Relaxed structures from a DFT study of B on C's site next to interstitial O in SiC (P63mc)

They can include metastable forms and reference structures, such as a clean host or a free molecule. Learned potentials proposed many of the starting structures, and made any amorphous part.

A periodic cell (BC199OSi200, charge +2, net moment 1 μB), relaxed in r2SCAN:
401
Lattice="15.3894 0 0 -7.6947 13.3276 0 0 0 20.1543" pbc="T T T"
Si 4.616 2.666 0.001
Si 7.707 2.679 0.007
Si -1.545 13.31 0.007
O 2.116 12.994 1.397
C 0.021 0.005 1.882
C 3.052 0.008 1.887
C 6.062 0.017 1.9
C 12.392 0.001 1.867
C 1.53 2.672 1.887
C 4.596 2.678 1.894
C 7.633 2.738 1.9
C 10.771 2.673 1.888
C 13.845 2.666 1.886
C -3.073 5.336 1.885
C -0.003 5.333 1.887
C 3.068 5.336 1.887
C 6.136 5.349 1.887
C 9.229 5.336 1.893
C -4.617 7.997 1.889
C -1.541 7.99 1.885
C 1.536 8.002 1.886
C 4.623 7.976 1.882
C 7.696 7.995 1.889
C 3.118 10.592 1.867
C -6.154 10.662 1.889
C -3.084 10.664 1.893
C -0.007 10.661 1.888
C 6.168 10.655 1.885
B 8.859 0.216 2.154
Si 0 1.781 2.52
Si 3.059 1.785 2.525
Si 6.111 1.803 2.546
Si 12.318 1.78 2.529
Si -1.537 4.445 2.521
Si 1.533 4.446 2.52
Si 4.601 4.455 2.525
Si 7.661 4.508 2.536
Si 10.781 4.476 2.526
Si -3.083 7.111 2.524
Si -0.001 7.105 2.521
Si 3.075 7.107 2.52
Si 6.155 7.112 2.523
Si 9.233 7.117 2.524
Si -1.563 9.75 2.526
Si 4.653 9.724 2.518
Si -4.625 9.769 2.524
Si 1.539 9.766 2.529
Si 7.704 9.768 2.52
Si 3.34 12.288 2.496
Si -6.16 12.438 2.523
Si -3.152 12.436 2.536
Si 6.217 12.432 2.518
Si 9.182 2.069 2.652
Si -0.278 12.338 2.653
C 3.05 12.455 4.341
C -0.007 1.779 4.414
C 3.067 1.781 4.419
C 6.143 1.785 4.435
C 12.302 1.785 4.417
C -1.543 4.446 4.415
C 1.533 4.446 4.415
C 4.608 4.45 4.419
C 7.68 4.462 4.425
C 10.769 4.452 4.418
C -3.083 7.111 4.416
C -0.005 7.11 4.415
C 3.073 7.113 4.414
C 6.149 7.117 4.417
C 9.23 7.113 4.417
C -4.623 9.775 4.417
C -1.549 9.772 4.418
C 1.527 9.778 4.417
C 4.612 9.777 4.41
C 7.691 9.776 4.414
C -6.167 12.441 4.417
C -3.102 12.442 4.425
C 6.15 12.441 4.41
C 9.215 1.835 4.491
C -0.06 12.426 4.491
Si 9.208 0.014 5.039
Si 12.312 0.014 5.031
Si 15.385 0.005 5.045
Si -1.538 2.673 5.043
Si 1.53 2.671 5.044
Si -3.076 5.338 5.047
Si -0.003 5.333 5.042
Si 3.068 5.336 5.044
Si -1.544 7.991 5.047
Si 1.533 7.992 5.043
Si 4.61 7.998 5.045
Si 7.69 8.001 5.045
Si 10.768 7.999 5.046
Si 3.066 10.655 5.031
Si 6.155 10.662 5.042
Si 9.228 10.664 5.045
Si 3.057 0.007 5.052
Si 6.106 0.017 5.086
Si 4.596 2.678 5.053
Si 7.656 2.7 5.086
Si 10.789 2.693 5.078
Si 6.139 5.346 5.052
Si 9.228 5.343 5.051
Si -0.015 10.635 5.078
Si -3.091 10.661 5.051
C 3.068 0.005 6.935
C 9.228 0.003 6.917
C 12.299 0 6.914
C 15.382 0.002 6.928
C 1.532 2.669 6.93
C 4.606 2.672 6.937
C 10.772 2.674 6.946
C 13.845 2.669 6.928
C -0.005 5.334 6.928
C 3.071 5.336 6.93
C 6.147 5.337 6.935
C 9.229 5.335 6.933
C 12.308 5.334 6.931
C -1.544 7.998 6.931
C 1.533 8 6.928
C 4.611 8.001 6.928
C 7.691 7.999 6.929
C 10.769 7.999 6.93
C -3.084 10.664 6.933
C -0.008 10.659 6.946
C 3.072 10.673 6.914
C 6.151 10.665 6.925
C 9.229 10.664 6.929
C 6.138 0.008 6.954
C 7.679 2.677 6.954
Si 1.53 0.893 7.565
Si 4.599 0.898 7.578
Si 7.684 0.895 7.57
Si 10.769 0.892 7.562
Si 13.846 0.891 7.556
Si -0.004 3.558 7.563
Si 3.067 3.56 7.566
Si 6.139 3.564 7.578
Si 9.228 3.563 7.574
Si 12.314 3.561 7.571
Si -1.542 6.221 7.564
Si 1.534 6.221 7.563
Si 4.608 6.225 7.565
Si 7.688 6.225 7.566
Si 10.769 6.224 7.565
Si -3.083 8.886 7.565
Si -0.005 8.879 7.571
Si 3.073 8.888 7.556
Si 6.152 8.887 7.561
Si 9.23 8.887 7.563
Si -4.624 11.554 7.566
Si -1.55 11.551 7.574
Si 1.534 11.552 7.562
Si 4.614 11.552 7.555
Si 7.691 11.553 7.561
C 13.845 0.889 9.449
C 3.075 8.889 9.449
C 4.614 11.552 9.447
C 1.535 0.891 9.456
C 4.611 0.893 9.465
C 7.693 0.89 9.458
C 10.769 0.889 9.452
C -0.003 3.556 9.454
C 3.073 3.557 9.458
C 6.149 3.557 9.465
C 9.23 3.557 9.461
C 12.311 3.557 9.459
C -1.541 6.221 9.455
C 1.536 6.221 9.454
C 4.613 6.222 9.456
C 7.691 6.221 9.457
C 10.77 6.221 9.457
C -3.08 8.887 9.457
C -0.003 8.885 9.459
C 6.154 8.886 9.452
C 9.231 8.886 9.455
C -4.62 11.553 9.457
C -1.543 11.552 9.461
C 1.537 11.553 9.452
C 7.693 11.552 9.452
Si 3.073 0.001 10.083
Si 6.151 0.002 10.083
Si 9.232 0.001 10.079
Si 12.31 0 10.075
Si 15.387 0.001 10.076
Si -1.54 2.666 10.078
Si 1.536 2.667 10.081
Si 4.611 2.669 10.087
Si 7.691 2.669 10.083
Si 10.771 2.668 10.079
Si -3.079 5.334 10.08
Si -0.002 5.332 10.079
Si 3.075 5.333 10.081
Si 6.152 5.335 10.083
Si 9.231 5.335 10.082
Si -1.542 7.996 10.08
Si 1.538 7.997 10.078
Si 4.615 7.999 10.076
Si 7.693 7.998 10.079
Si 10.77 7.998 10.08
Si -3.083 10.663 10.082
Si -0.003 10.663 10.079
Si 3.077 10.664 10.075
Si 6.155 10.663 10.074
Si 9.231 10.663 10.079
C 0.001 0 11.963
C 3.078 0 11.97
C 6.156 0.001 11.97
C 9.234 0 11.966
C 12.313 -0.001 11.962
C -1.537 2.665 11.964
C 1.539 2.666 11.968
C 4.616 2.666 11.973
C 7.694 2.665 11.97
C 10.773 2.665 11.966
C -3.077 5.332 11.966
C 0 5.331 11.966
C 3.078 5.331 11.968
C 6.156 5.331 11.97
C 9.233 5.332 11.968
C -4.617 7.997 11.967
C -1.539 7.996 11.966
C 1.54 7.996 11.964
C 4.617 7.995 11.963
C 7.695 7.996 11.966
C -6.155 10.662 11.966
C -3.079 10.663 11.968
C 0 10.662 11.966
C 3.079 10.661 11.962
C 6.157 10.661 11.96
Si 0.002 1.776 12.594
Si 3.077 1.777 12.599
Si 6.155 1.777 12.599
Si 9.234 1.777 12.594
Si 12.314 1.777 12.59
Si -1.538 4.443 12.594
Si 1.539 4.442 12.596
Si 4.617 4.443 12.599
Si 7.695 4.442 12.598
Si 10.773 4.445 12.592
Si -3.078 7.108 12.596
Si 0 7.107 12.594
Si 3.079 7.107 12.594
Si 6.157 7.108 12.595
Si 9.234 7.108 12.596
Si -4.617 9.773 12.596
Si -1.541 9.772 12.592
Si 1.54 9.771 12.59
Si 4.621 9.771 12.588
Si 7.697 9.773 12.593
Si -6.155 12.438 12.595
Si -3.077 12.439 12.598
Si 0.001 12.439 12.594
Si 3.08 12.438 12.589
Si 6.16 12.437 12.588
C 0.004 1.775 14.49
C 3.081 1.776 14.494
C 6.159 1.775 14.497
C 9.238 1.774 14.492
C 12.316 1.776 14.485
C -1.536 4.442 14.49
C 1.541 4.441 14.491
C 4.62 4.441 14.494
C 7.699 4.438 14.496
C 10.776 4.445 14.486
C -3.076 7.107 14.491
C 0.002 7.106 14.49
C 3.081 7.106 14.49
C 6.161 7.104 14.491
C 9.237 7.106 14.492
C -4.613 9.772 14.492
C -1.54 9.77 14.486
C 1.543 9.77 14.485
C 4.626 9.768 14.482
C 7.701 9.77 14.489
C -6.149 12.437 14.491
C -3.072 12.438 14.496
C 0.005 12.437 14.492
C 3.084 12.435 14.487
C 6.165 12.434 14.482
Si 3.083 -0.001 15.113
Si 6.161 -0.001 15.112
Si -1.534 2.665 15.107
Si 1.542 2.665 15.112
Si 4.619 2.665 15.114
Si 7.698 2.661 15.112
Si 10.779 2.671 15.096
Si -3.074 5.331 15.11
Si 0.003 5.329 15.111
Si 3.08 5.329 15.112
Si 6.159 5.328 15.113
Si 9.238 5.33 15.111
Si -4.614 7.995 15.112
Si -1.537 7.994 15.11
Si 1.542 7.992 15.107
Si 4.623 7.991 15.106
Si 7.699 7.994 15.111
Si -6.151 10.66 15.111
Si -3.075 10.659 15.111
Si -0.002 10.654 15.096
Si 3.089 10.652 15.092
Si 6.164 10.658 15.104
Si -7.687 13.325 15.106
Si 1.546 13.324 15.101
Si 4.631 13.323 15.092
C -1.533 2.665 16.999
C 1.544 2.664 17.003
C 4.622 2.662 17.007
C 7.703 2.657 17.015
C 10.781 2.676 16.984
C -3.074 5.331 17.003
C 0.003 5.329 17.002
C 3.082 5.328 17.003
C 6.163 5.324 17.005
C 9.239 5.328 17.004
C -4.613 7.994 17.004
C -1.537 7.993 17.003
C 1.542 7.991 16.999
C 4.627 7.987 16.998
C 7.701 7.992 17.003
C -0.004 10.649 16.984
C 3.097 10.645 16.98
C -6.149 10.659 17.003
C -3.073 10.66 17.004
C 6.166 10.656 16.997
C -7.682 13.324 16.998
C -4.607 13.325 17.005
C -1.528 13.325 17.015
C 1.557 13.317 17.011
C 4.641 13.32 16.98
Si 1.549 0.888 17.628
Si 4.621 0.889 17.634
Si 7.703 0.884 17.622
Si 10.819 0.905 17.569
Si 13.872 0.889 17.616
Si 0.006 3.554 17.629
Si 3.081 3.552 17.632
Si 6.158 3.55 17.634
Si 9.242 3.555 17.627
Si 12.321 3.557 17.625
Si -1.535 6.217 17.629
Si 1.542 6.215 17.629
Si 4.622 6.211 17.628
Si 7.699 6.217 17.631
Si 10.777 6.219 17.631
Si -3.075 8.882 17.631
Si 0.002 8.875 17.625
Si 3.088 8.867 17.616
Si 6.163 8.879 17.627
Si 9.239 8.882 17.632
Si -4.612 11.548 17.631
Si -1.536 11.543 17.627
Si 1.548 11.502 17.569
Si 4.63 11.543 17.611
Si 7.704 11.547 17.627
C 1.552 0.891 19.525
C 4.632 0.888 19.534
C 10.838 0.906 19.459
C 13.878 0.891 19.515
C 6.164 3.542 19.534
C 0.003 3.554 19.528
C 3.082 3.552 19.53
C 9.24 3.552 19.531
C 12.315 3.553 19.529
C -1.536 6.218 19.527
C 1.54 6.217 19.528
C 4.622 6.208 19.525
C 7.698 6.215 19.531
C 10.775 6.218 19.531
C -3.075 8.884 19.531
C 0.003 8.883 19.529
C 3.089 8.86 19.515
C 6.162 8.879 19.526
C 9.238 8.883 19.53
C -1.534 11.547 19.531
C 1.557 11.485 19.459
C 4.629 11.544 19.516
C 7.703 11.549 19.526
C -4.611 11.55 19.531
C 7.741 0.862 19.59
Si 1.644 13.267 19.817
Si 3.081 -0.001 20.15
Si -1.531 2.667 20.147
Si 10.776 2.673 20.137
Si -3.074 5.333 20.147
Si 6.158 5.329 20.15
Si -1.539 7.992 20.147
Si 1.542 7.99 20.147
Si 4.629 7.979 20.144
Si 3.109 10.619 20.116
Si -0.004 10.656 20.137
Si 6.172 10.653 20.145
Si -7.674 13.326 20.144
Si 4.67 13.322 20.116
Si 1.541 2.667 20.151
Si 0.002 5.33 20.15
Si 3.078 5.329 20.151
Si 9.237 5.336 20.152
Si -4.615 7.996 20.151
Si 7.7 7.993 20.151
Si -6.15 10.659 20.151
Si -3.081 10.657 20.152

A periodic cell (BC199OSi200, charge +1), relaxed in r2SCAN:
401
Lattice="15.3894 0 0 -7.6947 13.3276 0 0 0 20.1543" pbc="T T T"
Si 0 0.008 0
Si 3.079 0.006 0
Si 6.155 0.003 0.006
Si 9.232 0.006 0
Si 12.311 0.008 0
Si -1.539 2.669 0
Si 1.534 2.668 0.003
Si 4.6 2.673 0.023
Si 7.711 2.673 0.023
Si 10.777 2.668 0.003
O 6.155 6.041 1.373
C 0 0.003 1.89
C 12.311 0.003 1.89
C 4.574 2.566 1.906
C 7.737 2.566 1.906
C -1.539 2.666 1.89
C 1.534 2.66 1.895
C 10.777 2.66 1.895
C -3.068 5.331 1.887
C -0.01 5.331 1.887
C 3.056 5.327 1.889
C 9.255 5.327 1.889
C -1.539 7.994 1.887
C 1.54 7.993 1.886
C 10.771 7.993 1.886
C 4.571 8.073 1.867
C 7.74 8.073 1.867
C -6.142 10.679 1.882
C -3.077 10.653 1.888
C -0.001 10.653 1.888
C 3.063 10.679 1.882
C 6.156 10.678 1.886
C -4.628 13.298 1.889
C -1.539 13.306 1.896
C 1.549 13.298 1.889
B 6.156 4.898 2.154
Si 3.044 1.719 2.533
Si 6.156 1.738 2.542
Si 9.267 1.719 2.533
Si -0.006 1.776 2.523
Si 12.317 1.776 2.523
Si -1.539 4.44 2.522
Si 1.511 4.441 2.522
Si 10.8 4.441 2.522
Si -3.075 7.106 2.519
Si -0.003 7.106 2.519
Si 3.072 7.107 2.525
Si 9.239 7.107 2.525
Si 6.156 7.393 2.473
Si -4.614 9.771 2.519
Si -1.539 9.767 2.52
Si 1.536 9.771 2.519
Si 4.592 9.828 2.517
Si 7.719 9.828 2.517
Si -6.159 12.436 2.522
Si -3.082 12.423 2.524
Si 0.003 12.423 2.524
Si 3.08 12.436 2.522
Si 6.156 12.451 2.52
Si 4.428 4.28 2.632
Si 7.883 4.28 2.632
C 6.156 7.072 4.33
C -0.003 1.77 4.418
C 3.066 1.753 4.427
C 6.156 1.765 4.435
C 9.245 1.753 4.427
C 12.314 1.77 4.418
C -1.539 4.437 4.417
C 1.53 4.434 4.419
C 10.781 4.434 4.419
C -3.077 7.102 4.414
C -0.001 7.102 4.414
C 3.074 7.092 4.416
C 9.237 7.092 4.416
C -4.619 9.766 4.415
C -1.539 9.767 4.415
C 1.54 9.766 4.415
C 4.618 9.766 4.41
C 7.693 9.766 4.41
C -6.161 12.428 4.418
C -3.08 12.429 4.42
C 0.002 12.429 4.42
C 3.082 12.428 4.418
C 6.156 12.434 4.415
C 4.57 4.396 4.499
C 7.741 4.396 4.499
Si 1.532 2.654 5.047
Si 10.779 2.654 5.047
Si 13.85 2.66 5.043
Si -3.073 5.326 5.044
Si -0.006 5.326 5.044
Si 6.156 5.289 5.025
Si -4.613 7.99 5.04
Si -1.539 7.991 5.04
Si 1.534 7.99 5.04
Si 4.607 7.983 5.022
Si 7.704 7.983 5.022
Si -3.078 10.653 5.042
Si 0 10.653 5.042
Si 3.077 10.654 5.043
Si 6.156 10.659 5.039
Si 9.234 10.654 5.043
Si -1.539 13.311 5.049
Si 4.618 13.321 5.042
Si 7.693 13.321 5.042
Si 4.602 2.623 5.08
Si 7.709 2.623 5.08
Si 3.052 5.32 5.074
Si 9.259 5.32 5.074
Si -4.622 13.308 5.05
Si 1.544 13.308 5.05
C 1.537 2.659 6.933
C 10.774 2.659 6.933
C 13.85 2.661 6.931
C -0.002 5.326 6.931
C 3.068 5.327 6.949
C 6.156 5.324 6.915
C 9.243 5.327 6.949
C 12.313 5.326 6.931
C -1.539 7.991 6.928
C 1.539 7.989 6.927
C 4.624 7.984 6.91
C 7.688 7.984 6.91
C 10.772 7.989 6.927
C -3.079 10.654 6.93
C 0 10.654 6.93
C 3.079 10.654 6.928
C 6.156 10.656 6.925
C 9.232 10.654 6.928
C -4.619 13.316 6.936
C -1.539 13.315 6.937
C 1.54 13.316 6.936
C 4.617 13.322 6.929
C 7.694 13.322 6.929
C 4.613 2.644 6.954
C 7.698 2.644 6.954
Si 1.538 0.881 7.564
Si 4.616 0.87 7.576
Si 7.695 0.87 7.576
Si 10.773 0.881 7.564
Si 13.85 0.884 7.561
Si -0.002 3.549 7.563
Si 3.074 3.544 7.571
Si 6.156 3.542 7.565
Si 9.237 3.544 7.571
Si 12.313 3.549 7.563
Si -1.539 6.215 7.562
Si 1.532 6.217 7.57
Si 4.617 6.211 7.557
Si 7.695 6.211 7.557
Si 10.779 6.217 7.57
Si -3.078 8.879 7.56
Si -0.001 8.879 7.56
Si 3.079 8.877 7.552
Si 6.156 8.879 7.551
Si 9.232 8.877 7.552
Si -4.618 11.541 7.563
Si -1.539 11.54 7.564
Si 1.539 11.541 7.563
Si 4.617 11.546 7.559
Si 7.694 11.546 7.559
C 3.08 8.88 9.448
C 6.156 8.882 9.445
C 9.231 8.88 9.448
C 1.539 0.885 9.457
C 4.617 0.88 9.466
C 7.694 0.88 9.466
C 10.772 0.885 9.457
C 13.85 0.886 9.455
C 3.077 3.55 9.461
C 9.234 3.55 9.461
C 0 3.551 9.457
C 6.156 3.551 9.457
C 12.311 3.551 9.457
C -1.539 6.217 9.455
C 1.536 6.218 9.46
C 4.618 6.216 9.451
C 7.693 6.216 9.451
C 10.775 6.218 9.46
C -3.078 8.882 9.454
C 0 8.882 9.454
C -4.617 11.546 9.456
C -1.539 11.545 9.458
C 1.539 11.546 9.456
C 4.617 11.548 9.452
C 7.694 11.548 9.452
Si 1.537 2.662 10.081
Si 4.616 2.661 10.081
Si 7.695 2.661 10.081
Si 10.774 2.662 10.081
Si 13.85 2.663 10.079
Si -3.076 5.329 10.08
Si -0.002 5.329 10.08
Si 3.077 5.329 10.077
Si 6.156 5.329 10.076
Si 9.234 5.329 10.077
Si -4.617 7.995 10.076
Si -1.539 7.994 10.077
Si 1.538 7.995 10.076
Si 4.618 7.994 10.072
Si 7.693 7.994 10.072
Si -3.078 10.658 10.079
Si 0 10.658 10.079
Si 3.078 10.659 10.074
Si 6.156 10.66 10.072
Si 9.233 10.659 10.074
Si -4.618 13.323 10.083
Si -1.539 13.321 10.086
Si 1.54 13.323 10.083
Si 4.617 13.325 10.077
Si 7.694 13.325 10.077
C 0 0.001 11.966
C 3.078 0.001 11.97
C 6.156 0 11.973
C 9.233 0.001 11.97
C 12.311 0.001 11.966
C -1.539 2.666 11.968
C 1.539 2.665 11.968
C 4.618 2.666 11.97
C 7.693 2.666 11.97
C 10.772 2.665 11.968
C -3.077 5.332 11.966
C -0.001 5.332 11.966
C 3.078 5.332 11.965
C 6.156 5.332 11.965
C 9.233 5.332 11.965
C -4.617 7.999 11.964
C -1.539 7.998 11.965
C 1.538 7.999 11.964
C 4.617 7.999 11.961
C 7.694 7.999 11.961
C -6.155 10.664 11.963
C -3.078 10.663 11.967
C 0 10.663 11.967
C 3.077 10.664 11.963
C 6.156 10.664 11.959
Si -0.001 1.778 12.597
Si 3.078 1.779 12.599
Si 6.156 1.778 12.6
Si 9.233 1.779 12.599
Si 12.312 1.778 12.597
Si -1.539 4.443 12.596
Si 1.536 4.443 12.592
Si 4.617 4.444 12.594
Si 7.694 4.444 12.594
Si 10.775 4.443 12.592
Si -3.078 7.109 12.594
Si -0.001 7.109 12.594
Si 3.077 7.111 12.59
Si 6.156 7.111 12.589
Si 9.234 7.111 12.59
Si -4.617 9.776 12.594
Si -1.539 9.775 12.596
Si 1.539 9.776 12.594
Si 4.617 9.779 12.588
Si 7.694 9.779 12.588
Si -6.156 12.441 12.595
Si -3.078 12.44 12.599
Si 0 12.44 12.599
Si 3.078 12.441 12.595
Si 6.156 12.442 12.593
C 0 1.782 14.493
C 3.081 1.784 14.498
C 6.156 1.783 14.498
C 9.231 1.784 14.498
C 12.311 1.782 14.493
C -1.539 4.446 14.492
C 1.535 4.445 14.486
C 4.617 4.449 14.492
C 7.694 4.449 14.492
C 10.776 4.445 14.486
C -3.078 7.112 14.489
C -0.001 7.112 14.489
C 3.076 7.114 14.484
C 6.156 7.117 14.486
C 9.235 7.114 14.484
C -4.617 9.779 14.49
C -1.539 9.777 14.491
C 1.538 9.779 14.49
C 4.616 9.786 14.481
C 7.695 9.786 14.481
C -6.155 12.447 14.491
C -3.078 12.444 14.495
C -0.001 12.444 14.495
C 3.076 12.447 14.491
C 6.155 12.447 14.489
Si 0 0.006 15.113
Si 3.079 0.006 15.115
Si 6.155 0.004 15.117
Si 9.232 0.006 15.115
Si 12.311 0.006 15.113
Si -1.539 2.67 15.114
Si 1.538 2.671 15.114
Si 4.619 2.673 15.117
Si 7.692 2.673 15.117
Si 10.773 2.671 15.114
Si -3.077 5.335 15.111
Si -0.002 5.335 15.111
Si 3.07 5.335 15.098
Si 6.155 5.34 15.103
Si 9.241 5.335 15.098
Si -4.615 8.002 15.108
Si -1.539 8.001 15.112
Si 1.536 8.002 15.108
Si 4.614 8.012 15.093
Si 7.697 8.012 15.093
Si -6.154 10.671 15.107
Si -3.077 10.666 15.113
Si -0.001 10.666 15.113
Si 3.076 10.671 15.107
Si 6.155 10.672 15.106
C 0.001 0.009 17.004
C 3.081 0.012 17.006
C 6.155 0.008 17.008
C 9.23 0.012 17.006
C 12.31 0.009 17.004
C -1.539 2.672 17.005
C 1.54 2.673 17.006
C 4.621 2.68 17.018
C 7.69 2.68 17.018
C 10.771 2.673 17.006
C -3.076 5.336 17.002
C -0.002 5.336 17.002
C 3.064 5.335 16.983
C 9.247 5.335 16.983
C 6.155 5.354 17.008
C -4.614 8.004 16.998
C -1.539 8.002 17.002
C 1.535 8.004 16.998
C 4.61 8.023 16.979
C 7.701 8.023 16.979
C -6.153 10.677 16.997
C -3.077 10.669 17.003
C -0.002 10.669 17.003
C 3.074 10.677 16.997
C 6.155 10.675 16.997
Si 1.54 0.896 17.635
Si 4.619 0.896 17.639
Si 7.692 0.896 17.639
Si 10.771 0.896 17.635
Si 13.85 0.896 17.634
Si -0.001 3.56 17.634
Si 3.074 3.563 17.633
Si 6.155 3.571 17.636
Si 9.237 3.563 17.633
Si 12.312 3.56 17.634
Si -1.539 6.225 17.631
Si 1.532 6.227 17.627
Si 10.779 6.227 17.627
Si 4.58 6.252 17.573
Si 7.731 6.252 17.573
Si -3.076 8.892 17.631
Si -0.003 8.892 17.631
Si 3.067 8.904 17.618
Si 6.155 8.901 17.613
Si 9.244 8.904 17.618
Si -4.612 11.561 17.63
Si -1.539 11.557 17.634
Si 1.534 11.561 17.63
Si 4.615 11.561 17.629
Si 7.696 11.561 17.629
C 1.541 0.895 19.532
C 4.623 0.905 19.536
C 7.688 0.905 19.536
C 10.77 0.895 19.532
C 13.85 0.894 19.531
C 0 3.558 19.531
C 3.077 3.563 19.534
C 9.234 3.563 19.534
C 12.311 3.558 19.531
C -1.539 6.224 19.527
C 1.537 6.225 19.528
C 10.774 6.225 19.528
C 4.565 6.271 19.453
C 7.746 6.271 19.453
C -3.076 8.89 19.528
C -0.003 8.89 19.528
C 3.06 8.911 19.513
C 6.155 8.9 19.517
C 9.251 8.911 19.513
C -4.609 11.563 19.525
C -1.539 11.557 19.531
C 1.53 11.563 19.525
C 4.614 11.56 19.527
C 7.697 11.56 19.527
C 6.155 3.619 19.602
Si 6.155 5.471 19.859
Si 3.071 5.334 20.147
Si 9.24 5.334 20.147
Si -4.612 8.003 20.149
Si 1.533 8.003 20.149
Si 4.591 8.044 20.119
Si 7.72 8.044 20.119
Si -6.146 10.682 20.146
Si 3.068 10.682 20.146
Si 6.155 10.681 20.148
Si -3.074 5.335 20.151
Si -0.004 5.335 20.151
Si -1.539 8 20.151
Si -3.076 10.666 20.152
Si -0.003 10.666 20.152
